Relaxed structures from a DFT study of Cu on Si's site at the Si core of the basal 30° Shockley partial in SiC (P63mc)

They can include metastable forms and reference structures, such as a clean host or a free molecule. Learned potentials proposed many of the starting structures, and made any amorphous part.

The defect in the dipole's cell (C448CuSi447, charge -1, net moment 2 μB), relaxed in r2SCAN:
896
Lattice="19.1785 -20.1684 -0.681 18.2296 20.1684 0.7312 0 0 12.3107" pbc="T T T"
Si 11.868 0.265 0.047
Si 20.819 -2.198 0.135
C 15.395 -0.33 0.088
C 17.266 -17.962 0.189
Si 20.831 -17.332 0.193
C 20.884 -15.444 0.246
C 20.899 -5.35 0.244
Si 19.107 -4.73 0.23
C 19.053 -2.832 0.16
C 24.433 -2.797 0.187
Si 15.492 -2.22 0.194
Si 26.209 -2.136 0.198
C 15.548 -15.437 0.283
Si 19.11 -14.81 0.257
C 19.136 -12.915 0.288
C 24.501 -12.925 0.317
Si 15.585 -12.29 0.322
Si 20.921 -12.288 0.292
C 15.593 -10.404 0.324
C 20.931 -10.396 0.306
Si 17.373 -9.775 0.302
Si 22.713 -9.764 0.327
C 17.363 -7.88 0.286
C 22.708 -7.859 0.32
Si 15.585 -7.263 0.299
Si 20.919 -7.245 0.287
C 15.563 -5.375 0.272
Si 13.784 -4.757 0.312
Si 24.474 -4.695 0.28
C 13.742 -2.863 0.276
Si 10.25 -2.318 0.337
C 13.802 -12.904 0.362
C 10.257 -10.39 0.426
C 26.289 -10.402 0.387
Si 12.039 -9.775 0.375
C 12.033 -7.892 0.356
Si 10.255 -7.286 0.417
Si 26.284 -7.212 0.394
C 10.25 -5.414 0.421
C 26.282 -5.298 0.36
Si 28.07 -9.769 0.452
C 28.068 -7.855 0.478
Si 8.48 -4.785 0.495
Si 29.896 -4.699 0.544
C 8.486 -2.906 0.535
C 31.674 -5.352 0.597
C 29.94 -2.802 0.604
Si 4.997 -2.221 0.65
Si 8.666 0.249 0.592
C 3.22 -2.846 0.665
Si 31.753 -2.193 0.689
C 5.072 -0.328 0.748
C 31.878 -0.3 0.836
Si 3.323 0.314 0.776
Si 35.419 0.319 0.836
Si 30.142 0.344 0.91
C 3.423 2.202 0.872
Si 7.047 2.79 0.938
C 8.846 2.115 0.989
C 30.2 2.241 1.024
Si 33.738 2.844 0.959
C 7.088 4.686 0.996
Si 5.297 5.341 0.965
Si 7.109 7.861 1.043
Si 28.48 2.972 1.141
Si 10.697 5.297 1.123
Si 32.016 5.374 1.068
C 10.693 7.211 1.126
C 28.488 4.827 1.162
Si 26.71 5.421 1.24
C 26.706 7.298 1.231
Si 12.473 7.852 1.207
Si 28.486 7.905 1.171
C 12.467 9.753 1.217
Si 24.927 10.399 1.227
C 24.929 12.28 1.223
Si 12.473 12.922 1.248
C 24.998 2.254 1.315
C 12.498 4.683 1.259
C 23.182 4.754 1.322
Si 16.077 5.349 1.328
Si 21.404 5.373 1.343
C 16.053 7.245 1.284
C 21.384 7.265 1.309
Si 17.828 7.875 1.305
Si 23.154 7.897 1.284
C 17.819 9.764 1.293
C 23.15 9.776 1.265
Si 14.249 10.388 1.262
Si 19.597 10.398 1.292
C 14.255 12.289 1.282
C 19.604 12.291 1.299
Si 17.828 12.913 1.308
Si 23.159 12.908 1.269
C 17.853 14.802 1.339
C 23.174 14.791 1.3
Si 16.081 15.436 1.338
Si 21.41 15.43 1.336
Si 25.074 0.354 1.437
C 14.341 2.189 1.423
C 19.706 2.217 1.429
Si 12.524 2.786 1.354
Si 17.918 2.837 1.428
Si 23.223 2.866 1.372
C 17.866 4.726 1.359
C 16.132 17.329 1.399
Si 17.921 17.962 1.416
C 23.343 -0.294 1.527
Si 19.807 0.321 1.536
C 18 19.854 1.494
C 18.059 -0.321 1.575
Si 14.452 0.298 1.601
C 19.927 -17.966 1.717
Si 18.163 -17.331 1.736
C 16.394 -2.846 1.733
C 21.731 -2.819 1.696
Si 18.151 -2.211 1.687
Si 23.502 -2.179 1.69
C 12.663 -0.352 1.695
C 18.21 -15.444 1.788
Si 16.444 -14.807 1.821
Si 21.785 -14.814 1.799
C 21.814 -12.916 1.823
Si 18.251 -12.294 1.835
C 18.261 -10.403 1.841
Si 20.042 -9.77 1.845
C 14.695 -7.881 1.847
C 20.032 -7.87 1.826
Si 18.25 -7.256 1.819
C 18.227 -5.364 1.782
C 23.584 -5.331 1.821
Si 16.444 -4.741 1.793
Si 21.783 -4.716 1.777
C 27.208 -2.719 1.817
Si 12.829 -2.235 1.808
C 16.466 -12.915 1.851
Si 12.921 -12.276 1.911
Si 23.601 -12.294 1.857
C 12.928 -10.398 1.905
C 23.61 -10.394 1.873
Si 14.706 -9.773 1.867
Si 25.392 -9.761 1.917
C 25.389 -7.846 1.922
Si 12.916 -7.267 1.883
Si 23.597 -7.23 1.865
C 12.895 -5.38 1.867
Si 11.115 -4.759 1.944
Si 27.192 -4.654 1.904
Si 9.366 -9.775 1.974
C 9.363 -7.899 1.962
Si 7.59 -7.276 2.022
Si 28.966 -7.225 2.034
C 7.598 -5.401 2.045
C 11.067 -2.832 1.951
C 28.977 -5.318 2.051
Si 5.839 -4.75 2.105
Si 7.665 -2.258 2.117
Si 29.052 -2.159 2.144
Si 32.581 -4.724 2.16
C 5.876 -2.857 2.163
C 32.632 -2.828 2.227
Si 2.347 -2.209 2.215
C 7.826 -0.367 2.195
Si 34.431 -2.204 2.265
C 2.418 -0.316 2.292
Si 0.665 0.317 2.314
Si 6.023 0.289 2.277
Si 27.636 0.551 2.347
C 34.519 -0.311 2.364
Si 32.762 0.328 2.401
C 6.124 2.175 2.445
Si 4.34 2.823 2.43
C 29.274 -0.293 2.455
C 32.842 2.216 2.493
C 4.391 4.714 2.489
Si 9.779 2.728 2.62
Si 31.092 2.861 2.564
C 9.791 4.646 2.626
C 31.122 4.749 2.612
Si 7.997 5.311 2.56
C 8.01 7.222 2.586
C 27.619 2.37 2.704
Si 29.369 5.419 2.693
C 29.372 7.296 2.701
Si 9.792 7.849 2.654
C 9.789 9.755 2.68
Si 11.57 10.391 2.746
Si 25.852 2.919 2.824
C 25.827 4.792 2.797
Si 13.395 5.328 2.8
Si 24.054 5.397 2.845
C 13.377 7.23 2.761
C 24.042 7.282 2.821
Si 15.154 7.865 2.811
Si 20.494 7.884 2.846
Si 25.818 7.904 2.777
C 15.145 9.758 2.807
C 20.486 9.77 2.83
C 25.815 9.777 2.758
Si 16.926 10.393 2.829
Si 22.263 10.402 2.809
C 11.572 12.299 2.772
C 16.933 12.289 2.842
C 22.268 12.29 2.811
Si 15.153 12.914 2.831
Si 20.496 12.914 2.839
C 11.607 2.135 2.897
C 22.356 2.231 2.93
C 15.191 4.713 2.868
C 20.527 4.737 2.894
Si 18.746 5.36 2.89
C 18.721 7.255 2.85
C 15.179 14.805 2.862
C 20.517 14.8 2.87
Si 18.749 15.434 2.887
C 18.795 17.326 2.945
C 26.055 -0.245 2.99
Si 22.446 0.336 3.047
C 17.038 2.206 2.976
Si 15.239 2.823 2.951
Si 20.577 2.848 2.953
C 15.404 -0.334 3.132
C 20.7 -0.309 3.094
Si 17.15 0.31 3.089
C 19.051 -2.832 3.24
Si 20.816 -2.198 3.215
C 17.265 -17.967 3.263
Si 20.83 -17.337 3.269
C 20.88 -15.457 3.321
Si 19.109 -14.817 3.337
C 15.564 -5.376 3.347
C 20.899 -5.347 3.321
Si 19.106 -4.729 3.31
C 13.743 -2.867 3.333
C 24.45 -2.782 3.261
Si 15.493 -2.223 3.259
Si 26.237 -2.116 3.281
Si 11.792 0.255 3.296
C 15.547 -15.438 3.358
C 13.797 -12.905 3.436
C 19.133 -12.922 3.364
C 24.505 -12.92 3.395
Si 15.579 -12.29 3.396
Si 20.916 -12.291 3.379
C 15.593 -10.404 3.398
C 20.933 -10.396 3.384
Si 17.378 -9.779 3.387
Si 22.713 -9.764 3.41
C 12.034 -7.893 3.434
C 17.363 -7.881 3.362
C 22.708 -7.857 3.4
Si 15.587 -7.265 3.377
Si 20.918 -7.242 3.365
C 26.285 -5.297 3.435
Si 13.785 -4.76 3.384
Si 24.481 -4.685 3.355
C 10.257 -10.389 3.505
C 26.291 -10.401 3.463
Si 12.04 -9.776 3.451
Si 28.071 -9.768 3.529
Si 10.255 -7.288 3.485
Si 26.287 -7.211 3.47
C 10.248 -5.416 3.492
C 28.07 -7.855 3.554
Si 8.477 -4.791 3.584
Si 29.894 -4.701 3.626
C 8.474 -2.918 3.646
Si 10.229 -2.317 3.598
C 31.673 -5.352 3.675
C 3.22 -2.846 3.737
C 29.936 -2.804 3.693
Si 4.999 -2.221 3.719
Si 31.748 -2.188 3.774
C 5.082 -0.328 3.792
Si 3.327 0.312 3.834
Si 8.593 0.263 3.841
C 31.859 -0.295 3.932
Si 35.421 0.317 3.913
C 3.426 2.198 3.947
Si 30.102 0.352 4.005
Si 7.033 2.805 4.024
Si 33.739 2.844 4.036
Si 5.293 5.347 4.048
C 8.811 2.138 4.086
C 30.204 2.24 4.108
C 7.08 4.696 4.076
Si 32.017 5.374 4.144
Si 7.11 7.862 4.12
C 10.218 -0.507 4.159
Si 28.475 2.928 4.228
C 28.485 4.803 4.244
Si 10.698 5.297 4.197
C 10.692 7.212 4.201
Si 28.487 7.907 4.249
C 12.503 4.688 4.33
Si 26.712 5.416 4.318
C 26.708 7.295 4.309
Si 12.473 7.852 4.284
C 12.466 9.752 4.294
C 23.15 9.776 4.343
Si 14.249 10.388 4.34
Si 24.928 10.4 4.304
C 24.93 12.281 4.299
Si 12.473 12.922 4.326
Si 23.16 12.909 4.345
C 24.998 2.263 4.389
Si 12.537 2.796 4.426
Si 23.224 2.867 4.447
C 17.864 4.725 4.437
C 23.182 4.755 4.399
Si 16.076 5.347 4.406
Si 21.405 5.373 4.42
C 16.053 7.244 4.362
C 21.384 7.265 4.387
Si 17.828 7.875 4.382
Si 23.154 7.897 4.361
C 17.819 9.764 4.37
Si 19.597 10.398 4.37
C 14.254 12.289 4.36
C 19.604 12.291 4.377
Si 17.828 12.913 4.386
C 17.853 14.802 4.417
C 23.175 14.791 4.373
Si 16.081 15.436 4.416
Si 21.41 15.431 4.412
Si 25.113 0.371 4.498
C 14.358 2.191 4.495
C 19.704 2.216 4.507
Si 17.915 2.835 4.506
C 16.132 17.33 4.477
Si 17.922 17.961 4.494
C 23.363 -0.286 4.587
Si 19.797 0.32 4.615
C 18.002 19.853 4.573
C 18.041 -0.319 4.656
Si 14.537 0.297 4.663
C 19.931 -17.97 4.795
Si 18.163 -17.339 4.81
C 21.861 -12.958 4.826
C 16.383 -2.841 4.811
C 21.735 -2.816 4.771
Si 18.144 -2.209 4.765
Si 23.507 -2.172 4.762
C 12.848 -0.367 4.751
C 18.206 -15.465 4.858
Si 16.447 -14.807 4.897
Si 21.78 -14.813 4.873
C 16.45 -12.915 4.917
Si 18.252 -12.309 4.922
Si 23.591 -12.286 4.943
C 18.267 -10.408 4.921
Si 14.713 -9.781 4.945
Si 20.056 -9.768 4.935
C 14.707 -7.895 4.925
C 20.028 -7.856 4.897
Si 18.25 -7.252 4.895
Si 23.605 -7.219 4.94
C 12.929 -5.419 4.944
C 18.222 -5.36 4.859
C 23.588 -5.323 4.892
Si 16.438 -4.738 4.872
Si 21.786 -4.715 4.854
C 27.198 -2.729 4.898
Si 12.875 -2.262 4.881
Si 12.925 -12.276 4.989
C 12.929 -10.397 4.983
C 23.615 -10.386 4.952
Si 25.392 -9.758 4.993
C 9.366 -7.891 5.04
C 25.395 -7.842 4.997
Si 12.934 -7.288 4.961
Si 11.156 -4.838 5.018
Si 27.189 -4.657 4.983
C 11.168 -3.009 5.02
Si 9.367 -9.771 5.053
Si 7.59 -7.278 5.101
Si 28.966 -7.226 5.112
C 7.59 -5.406 5.125
C 28.975 -5.321 5.13
Si 5.829 -4.756 5.183
Si 32.583 -4.725 5.236
C 5.843 -2.871 5.242
Si 7.602 -2.251 5.199
Si 29.023 -2.148 5.223
C 32.637 -2.83 5.303
Si 2.354 -2.21 5.293
Si 34.433 -2.203 5.342
C 7.615 -0.359 5.295
C 2.438 -0.318 5.369
C 34.526 -0.311 5.439
Si 0.674 0.314 5.392
Si 5.928 0.303 5.368
C 29.162 -0.262 5.515
Si 32.774 0.33 5.47
C 6.101 2.185 5.525
Si 4.331 2.831 5.511
C 32.847 2.218 5.571
Si 31.097 2.863 5.639
C 4.388 4.712 5.567
Si 7.999 5.312 5.637
Si 9.798 2.741 5.687
C 9.797 4.653 5.703
C 31.125 4.751 5.69
C 8.011 7.223 5.664
Si 9.792 7.849 5.732
C 27.591 2.374 5.777
Si 29.373 5.421 5.762
C 13.375 7.228 5.84
C 29.375 7.297 5.776
C 9.789 9.755 5.758
C 25.816 9.779 5.835
Si 11.569 10.391 5.824
C 10.244 -0.516 5.9
Si 25.838 2.929 5.899
C 15.19 4.712 5.949
C 25.821 4.799 5.877
Si 13.393 5.325 5.881
Si 24.051 5.401 5.922
C 18.722 7.255 5.928
C 24.042 7.285 5.898
Si 15.154 7.864 5.889
Si 20.494 7.884 5.924
Si 25.818 7.904 5.853
C 15.145 9.757 5.885
C 20.487 9.77 5.907
Si 16.926 10.393 5.907
Si 22.263 10.402 5.887
C 11.571 12.299 5.85
C 16.933 12.289 5.92
C 22.269 12.291 5.888
Si 15.153 12.913 5.908
Si 20.497 12.914 5.916
C 15.179 14.804 5.939
C 20.519 14.8 5.947
C 25.948 -0.282 6.046
C 11.638 2.154 5.956
C 22.36 2.232 6.007
Si 15.235 2.822 6.031
Si 20.579 2.847 6.03
C 20.528 4.736 5.971
Si 18.746 5.36 5.968
Si 18.75 15.435 5.965
C 18.798 17.327 6.023
Si 22.458 0.337 6.114
Si 27.591 0.555 6.141
C 17.035 2.207 6.058
C 15.395 -0.329 6.243
C 20.708 -0.309 6.166
Si 11.868 0.265 6.202
Si 17.146 0.311 6.187
C 17.267 -17.965 6.346
Si 20.831 -17.334 6.349
C 19.053 -2.831 6.315
C 24.433 -2.795 6.342
Si 15.492 -2.219 6.349
Si 20.818 -2.198 6.29
C 20.876 -15.45 6.401
C 15.551 -15.438 6.439
Si 19.09 -14.817 6.409
C 19.019 -12.996 6.436
Cu 20.862 -12.22 6.448
C 17.365 -7.879 6.441
Si 20.926 -7.252 6.443
C 15.563 -5.375 6.428
C 20.9 -5.35 6.399
Si 19.108 -4.729 6.386
Si 24.474 -4.692 6.435
C 13.742 -2.863 6.431
Si 26.209 -2.135 6.353
C 13.802 -12.905 6.518
C 24.505 -12.924 6.473
Si 15.589 -12.294 6.478
C 15.596 -10.406 6.48
C 26.291 -10.4 6.542
C 20.972 -10.247 6.471
Si 12.04 -9.776 6.53
Si 17.381 -9.779 6.458
Si 22.719 -9.736 6.485
C 12.034 -7.893 6.512
C 22.734 -7.827 6.476
Si 15.588 -7.264 6.454
Si 26.287 -7.21 6.549
C 26.283 -5.296 6.515
Si 13.784 -4.757 6.467
Si 10.25 -2.318 6.492
C 10.257 -10.391 6.582
Si 28.07 -9.768 6.607
C 28.07 -7.854 6.633
Si 10.255 -7.286 6.572
C 10.25 -5.414 6.577
Si 8.48 -4.785 6.651
Si 29.895 -4.699 6.699
C 8.487 -2.907 6.691
Si 8.666 0.248 6.747
C 31.674 -5.352 6.752
C 3.22 -2.847 6.821
C 29.94 -2.802 6.759
Si 4.998 -2.222 6.805
Si 31.753 -2.193 6.845
C 5.073 -0.33 6.903
Si 3.324 0.312 6.932
C 31.879 -0.299 6.991
Si 35.42 0.318 6.992
C 3.424 2.196 7.028
Si 30.143 0.344 7.065
C 8.847 2.114 7.145
Si 7.047 2.789 7.093
Si 33.741 2.844 7.115
Si 5.296 5.341 7.12
C 30.201 2.242 7.179
C 7.089 4.685 7.152
Si 32.02 5.374 7.223
Si 7.108 7.862 7.198
Si 28.481 2.972 7.296
C 28.49 4.828 7.317
Si 10.697 5.297 7.278
C 10.692 7.212 7.28
Si 28.488 7.904 7.327
C 12.498 4.683 7.415
Si 26.711 5.421 7.395
C 16.053 7.245 7.439
C 26.707 7.298 7.386
Si 12.472 7.852 7.362
Si 23.154 7.897 7.439
C 12.466 9.753 7.372
C 17.819 9.764 7.448
C 23.15 9.776 7.421
Si 14.249 10.388 7.417
Si 19.597 10.398 7.448
Si 24.927 10.399 7.383
C 14.254 12.289 7.437
C 24.929 12.28 7.378
Si 12.473 12.922 7.404
Si 23.159 12.908 7.425
C 24.998 2.254 7.47
Si 12.524 2.786 7.51
Si 23.224 2.866 7.527
C 17.866 4.726 7.514
C 23.182 4.754 7.477
Si 16.077 5.349 7.484
Si 21.404 5.373 7.498
C 21.384 7.265 7.465
Si 17.828 7.875 7.46
C 19.604 12.291 7.455
Si 17.828 12.914 7.463
C 17.853 14.802 7.494
C 23.174 14.79 7.456
Si 16.081 15.436 7.494
Si 21.41 15.43 7.492
Si 25.074 0.354 7.592
C 14.341 2.19 7.579
C 19.706 2.217 7.584
Si 17.918 2.837 7.583
C 16.132 17.33 7.555
Si 17.922 17.961 7.572
C 18.001 19.853 7.65
C 18.059 -0.32 7.731
C 23.343 -0.294 7.682
Si 19.807 0.321 7.691
Si 18.151 -2.21 7.842
Si 23.502 -2.179 7.846
C 12.663 -0.352 7.85
Si 14.452 0.298 7.756
C 19.928 -17.968 7.875
Si 18.163 -17.336 7.897
Si 21.784 -14.803 7.944
C 18.224 -5.359 7.937
Si 16.443 -4.739 7.948
Si 21.784 -4.715 7.932
C 16.393 -2.844 7.888
C 21.731 -2.818 7.852
C 18.208 -15.463 7.955
Si 16.449 -14.806 7.978
C 16.456 -12.915 8.018
Si 18.259 -12.307 7.97
Si 23.603 -12.281 8.005
C 18.27 -10.406 7.992
C 23.62 -10.383 8.028
Si 14.708 -9.775 8.02
Si 20.055 -9.759 7.988
C 14.696 -7.882 8.002
C 20.027 -7.85 7.993
Si 12.917 -7.268 8.038
Si 18.251 -7.25 7.974
Si 23.605 -7.218 8.018
C 12.895 -5.38 8.023
C 23.587 -5.321 7.981
C 27.208 -2.719 7.972
Si 12.829 -2.235 7.963
C 21.875 -12.942 8.065
Si 12.925 -12.277 8.068
C 12.929 -10.398 8.061
Si 9.366 -9.775 8.129
Si 25.395 -9.756 8.073
C 9.363 -7.899 8.117
C 25.396 -7.841 8.079
Si 11.115 -4.759 8.099
Si 27.191 -4.653 8.06
C 11.067 -2.832 8.106
Si 7.591 -7.277 8.177
Si 28.966 -7.224 8.19
C 7.598 -5.401 8.2
C 28.977 -5.317 8.207
Si 5.839 -4.75 8.26
Si 32.581 -4.724 8.315
C 5.876 -2.858 8.319
Si 7.665 -2.259 8.272
Si 29.052 -2.159 8.299
C 32.632 -2.828 8.383
Si 2.347 -2.21 8.371
Si 34.431 -2.203 8.421
C 7.826 -0.368 8.35
C 2.419 -0.318 8.448
Si 6.024 0.288 8.432
C 34.519 -0.311 8.521
Si 0.666 0.316 8.471
Si 27.636 0.551 8.502
C 29.274 -0.293 8.61
Si 32.762 0.328 8.557
C 6.125 2.173 8.6
C 32.844 2.217 8.65
Si 4.34 2.822 8.583
C 4.393 4.708 8.64
Si 31.093 2.861 8.72
Si 7.998 5.311 8.715
C 8.011 7.223 8.742
Si 9.779 2.728 8.775
C 9.791 4.646 8.781
C 31.124 4.749 8.768
Si 29.371 5.419 8.848
Si 9.792 7.85 8.809
C 9.79 9.756 8.836
C 27.62 2.37 8.859
C 13.376 7.23 8.916
C 29.375 7.296 8.858
Si 25.818 7.904 8.932
C 25.816 9.777 8.913
Si 11.57 10.392 8.902
C 11.572 12.3 8.928
Si 25.852 2.919 8.98
C 15.191 4.713 9.023
C 20.527 4.737 9.049
C 25.827 4.792 8.953
Si 13.395 5.329 8.955
Si 18.745 5.361 9.046
Si 24.055 5.397 9
C 18.721 7.255 9.006
C 24.043 7.282 8.976
Si 15.154 7.865 8.966
Si 20.494 7.884 9.001
C 15.145 9.758 8.962
C 20.486 9.77 8.985
Si 16.926 10.393 8.984
Si 22.263 10.402 8.965
C 16.933 12.289 8.998
C 22.268 12.29 8.966
Si 15.153 12.914 8.986
Si 20.496 12.914 8.994
C 15.178 14.805 9.017
C 20.517 14.799 9.025
Si 18.749 15.434 9.043
C 26.055 -0.244 9.146
C 11.607 2.135 9.052
C 17.038 2.206 9.131
C 22.356 2.232 9.086
Si 15.239 2.823 9.106
Si 20.577 2.848 9.108
C 18.795 17.326 9.101
C 20.7 -0.309 9.249
Si 17.15 0.31 9.245
Si 22.446 0.337 9.202
C 15.404 -0.334 9.288
C 17.265 -17.967 9.426
Si 20.832 -17.333 9.424
C 19.051 -2.831 9.396
C 24.451 -2.781 9.42
Si 15.493 -2.223 9.414
Si 20.816 -2.198 9.37
Si 26.237 -2.115 9.437
C 15.549 -15.438 9.517
C 20.883 -15.449 9.479
Si 19.111 -14.813 9.486
C 19.138 -12.918 9.522
Si 20.922 -12.283 9.514
C 20.934 -10.39 9.541
Si 17.378 -9.779 9.527
C 17.363 -7.88 9.517
Si 15.586 -7.264 9.531
Si 20.918 -7.239 9.521
C 15.564 -5.376 9.502
C 20.899 -5.345 9.481
Si 13.785 -4.759 9.539
Si 19.106 -4.728 9.464
Si 24.481 -4.684 9.514
C 13.743 -2.867 9.488
Si 11.792 0.255 9.451
C 13.8 -12.905 9.599
C 24.513 -12.918 9.553
Si 15.582 -12.29 9.556
C 15.594 -10.404 9.555
C 26.294 -10.4 9.621
Si 12.039 -9.775 9.606
Si 22.715 -9.76 9.555
C 12.034 -7.893 9.589
C 22.708 -7.854 9.551
Si 10.255 -7.287 9.64
Si 26.287 -7.21 9.626
C 10.248 -5.416 9.647
C 26.285 -5.296 9.592
C 10.257 -10.389 9.66
Si 28.072 -9.767 9.686
C 28.071 -7.854 9.711
Si 8.477 -4.791 9.74
C 31.673 -5.352 9.83
Si 29.894 -4.7 9.781
C 8.474 -2.917 9.801
C 29.936 -2.804 9.849
Si 10.229 -2.316 9.753
C 3.22 -2.846 9.892
Si 4.999 -2.221 9.875
Si 31.748 -2.188 9.929
C 5.082 -0.328 9.947
Si 3.327 0.313 9.989
Si 8.593 0.263 9.996
C 31.859 -0.295 10.088
Si 35.421 0.317 10.072
C 3.426 2.2 10.102
Si 30.102 0.352 10.16
C 8.811 2.139 10.241
Si 7.033 2.805 10.178
Si 33.739 2.844 10.193
C 7.081 4.696 10.231
Si 5.294 5.349 10.194
C 10.217 -0.507 10.315
C 30.204 2.24 10.263
Si 32.018 5.374 10.301
Si 7.114 7.863 10.277
Si 28.475 2.928 10.383
C 28.485 4.803 10.399
Si 10.698 5.297 10.352
C 10.692 7.212 10.357
Si 12.473 7.852 10.439
Si 28.487 7.906 10.405
C 12.466 9.752 10.45
C 24.998 2.263 10.544
C 12.503 4.688 10.486
Si 26.712 5.416 10.473
C 16.053 7.244 10.517
C 21.384 7.265 10.542
C 26.708 7.295 10.464
Si 17.828 7.875 10.538
Si 23.154 7.897 10.516
C 17.819 9.764 10.526
C 23.15 9.776 10.498
Si 14.249 10.388 10.495
Si 19.597 10.398 10.525
Si 24.928 10.4 10.459
C 14.254 12.289 10.515
C 19.604 12.291 10.533
C 24.93 12.281 10.455
Si 12.473 12.922 10.482
Si 17.828 12.913 10.541
Si 23.16 12.909 10.5
C 23.175 14.791 10.529
Si 12.537 2.796 10.581
Si 23.224 2.867 10.602
C 17.864 4.725 10.592
C 23.182 4.755 10.554
Si 16.076 5.348 10.562
Si 21.405 5.373 10.575
C 17.853 14.802 10.572
Si 16.081 15.436 10.572
Si 21.41 15.431 10.567
C 16.132 17.329 10.632
Si 17.922 17.961 10.65
C 23.363 -0.285 10.743
Si 25.113 0.371 10.653
C 14.357 2.191 10.651
C 19.704 2.216 10.663
Si 17.915 2.835 10.661
C 18.002 19.854 10.729
C 18.041 -0.319 10.812
Si 14.537 0.297 10.819
Si 19.797 0.32 10.771
C 21.736 -2.815 10.927
Si 18.144 -2.209 10.921
Si 23.507 -2.171 10.919
C 12.848 -0.367 10.907
C 19.931 -17.965 10.952
Si 18.165 -17.331 10.97
C 18.212 -15.444 11.025
Si 21.783 -14.807 11.025
Si 18.248 -7.255 11.05
C 18.223 -5.363 11.014
Si 16.438 -4.739 11.026
Si 21.786 -4.713 11.01
C 16.384 -2.842 10.967
Si 12.874 -2.262 11.037
Si 16.445 -14.807 11.054
C 16.467 -12.914 11.087
C 21.814 -12.911 11.067
Si 12.923 -12.275 11.145
Si 18.253 -12.293 11.061
Si 23.603 -12.293 11.083
C 12.929 -10.396 11.139
C 18.26 -10.402 11.072
C 23.611 -10.393 11.105
Si 14.711 -9.779 11.098
Si 20.041 -9.767 11.071
Si 25.393 -9.76 11.148
C 14.706 -7.894 11.08
C 20.031 -7.868 11.062
Si 12.933 -7.287 11.116
Si 23.597 -7.229 11.093
C 12.928 -5.419 11.1
C 23.585 -5.33 11.052
Si 27.189 -4.657 11.139
C 27.199 -2.729 11.054
Si 9.367 -9.771 11.208
C 9.365 -7.891 11.195
C 25.39 -7.845 11.154
Si 11.155 -4.838 11.173
C 11.168 -3.008 11.175
Si 7.589 -7.278 11.256
Si 28.966 -7.226 11.268
C 7.59 -5.406 11.28
C 28.975 -5.321 11.286
Si 5.829 -4.756 11.338
Si 32.583 -4.725 11.392
C 5.843 -2.87 11.398
Si 7.601 -2.25 11.354
Si 2.354 -2.209 11.448
Si 29.023 -2.148 11.378
C 32.636 -2.831 11.458
Si 34.433 -2.204 11.498
C 7.614 -0.357 11.451
C 2.437 -0.315 11.524
Si 0.673 0.317 11.548
Si 5.927 0.305 11.523
C 34.525 -0.312 11.596
Si 32.773 0.329 11.626
C 29.161 -0.263 11.67
C 6.099 2.189 11.68
C 32.846 2.217 11.727
Si 4.329 2.835 11.663
C 4.385 4.723 11.719
Si 9.798 2.741 11.842
Si 31.096 2.863 11.794
C 31.124 4.75 11.845
Si 8 5.312 11.792
C 8.013 7.223 11.822
C 27.59 2.373 11.932
C 9.796 4.653 11.858
Si 29.371 5.421 11.918
C 29.374 7.297 11.933
Si 9.794 7.849 11.888
C 9.79 9.755 11.914
C 25.821 4.799 12.032
Si 13.393 5.325 12.036
C 13.375 7.228 11.995
Si 15.154 7.864 12.044
Si 25.818 7.905 12.008
C 15.145 9.757 12.04
C 25.816 9.779 11.991
Si 11.57 10.391 11.98
Si 22.263 10.402 12.042
C 11.571 12.299 12.006
C 22.269 12.291 12.044
C 10.244 -0.515 12.055
C 11.638 2.154 12.112
Si 25.837 2.929 12.054
C 15.19 4.712 12.104
C 20.528 4.736 12.126
Si 18.746 5.36 12.123
Si 24.051 5.401 12.077
C 18.722 7.255 12.083
C 24.041 7.285 12.053
Si 20.494 7.884 12.079
C 20.487 9.77 12.063
Si 16.926 10.393 12.062
C 16.933 12.289 12.075
Si 15.153 12.913 12.064
Si 20.497 12.914 12.072
C 15.179 14.804 12.095
C 20.519 14.8 12.103
Si 18.751 15.435 12.12
C 25.948 -0.283 12.202
C 17.035 2.206 12.213
C 22.36 2.232 12.163
Si 15.235 2.822 12.187
Si 20.579 2.847 12.185
C 18.798 17.328 12.178
C 20.707 -0.309 12.322
Si 17.146 0.311 12.343
Si 22.457 0.337 12.27
Si 27.59 0.555 12.296
